Relaxed structures: β-Al0.75In0.25GaO3/β-Al1.5Ga0.5O3 on β-AlGaO3(001)

Each layer is strained to the substrate's lattice, and an alloy is one ordered cell. In a superlattice, the layers' middles were held while the interfaces relaxed.

A superlattice of the two layers (Al22Ga15In3O60), relaxed in r2SCAN:
100
Lattice="12.031 0 0 0 2.974 0 5.1377 0 27.9494" pbc="T T T"
O 8.034 1.487 0.484
O 1.812 0 0.669
Ga 4.451 1.487 1.106
Ga 10.689 0 1.211
O 5.454 0 1.423
O 11.701 1.487 1.507
In 7.497 0 1.83
Al 1.456 1.487 1.83
O 3.24 1.487 2.504
O 9.504 0 2.655
O 1.306 0 3.18
O 7.412 1.487 3.39
Al 3.096 0 3.83
Al 9.289 1.487 4.012
O 4.927 0 4.184
O 11.112 1.487 4.331
Ga 5.948 1.487 4.519
Ga 12.122 0 4.618
O 2.737 1.487 4.944
O 8.98 0 5.111
O 6.607 1.487 6.197
O 12.56 0 6.42
Ga 3.041 1.487 6.749
Ga 9.339 0 6.913
O 4.06 0 7.056
O 10.364 1.487 7.203
In 6.101 0 7.548
Al 12.141 1.487 7.566
O 1.897 1.487 8.223
O 8.136 0 8.351
O 11.981 0 8.897
O 6.046 1.487 9.101
Al 13.778 0 9.54
Al 7.927 1.487 9.718
O 3.576 0 9.886
O 9.752 1.487 10.033
Ga 4.584 1.487 10.221
Ga 10.762 0 10.328
O 13.395 1.487 10.651
O 7.611 0 10.809
O 5.236 1.487 11.898
O 11.197 0 12.135
Ga 13.682 1.487 12.456
Ga 7.977 0 12.595
O 2.671 0 12.747
O 9.005 1.487 12.887
In 4.705 0 13.233
Al 10.775 1.487 13.275
O 12.542 1.487 13.934
O 6.757 0 14
O 10.59 0 14.636
O 4.673 1.487 14.786
Al 12.417 0 15.256
Al 6.557 1.487 15.344
O 14.262 0 15.538
O 8.401 1.487 15.622
Al 9.3 0 15.895
Ga 3.22 1.487 15.929
O 6.245 0 16.45
O 12.129 1.487 16.383
O 9.665 0 17.62
O 3.728 1.487 17.666
Al 6.59 0 18.162
Ga 12.577 1.487 18.155
O 7.5 1.487 18.427
O 13.62 0 18.454
Al 9.352 1.487 18.736
Al 15.468 0 18.764
O 5.27 0 19.387
O 11.18 1.487 19.394
O 9.192 0 20.118
O 15.314 1.487 20.111
Al 11.025 0 20.741
Al 5.11 1.487 20.769
O 12.873 0 21.051
O 6.963 1.487 21.077
Al 7.881 0 21.36
Ga 13.91 1.487 21.35
O 4.811 0 21.89
O 10.722 1.487 21.855
O 8.256 0 23.08
O 14.376 1.487 23.115
Al 5.186 0 23.61
Ga 11.188 1.487 23.619
O 12.225 0 23.932
O 6.097 1.487 23.89
Al 14.088 0 24.23
Al 7.941 1.487 24.202
O 9.78 1.487 24.849
O 15.923 0 24.864
O 7.781 0 25.57
O 13.935 1.487 25.553
Al 9.604 0 26.181
Al 15.78 1.487 26.254
O 11.448 0 26.528
O 5.606 1.487 26.598
Ga 12.508 1.487 26.747
Al 6.526 0 26.889
O 9.252 1.487 27.274
O 15.481 0 27.351
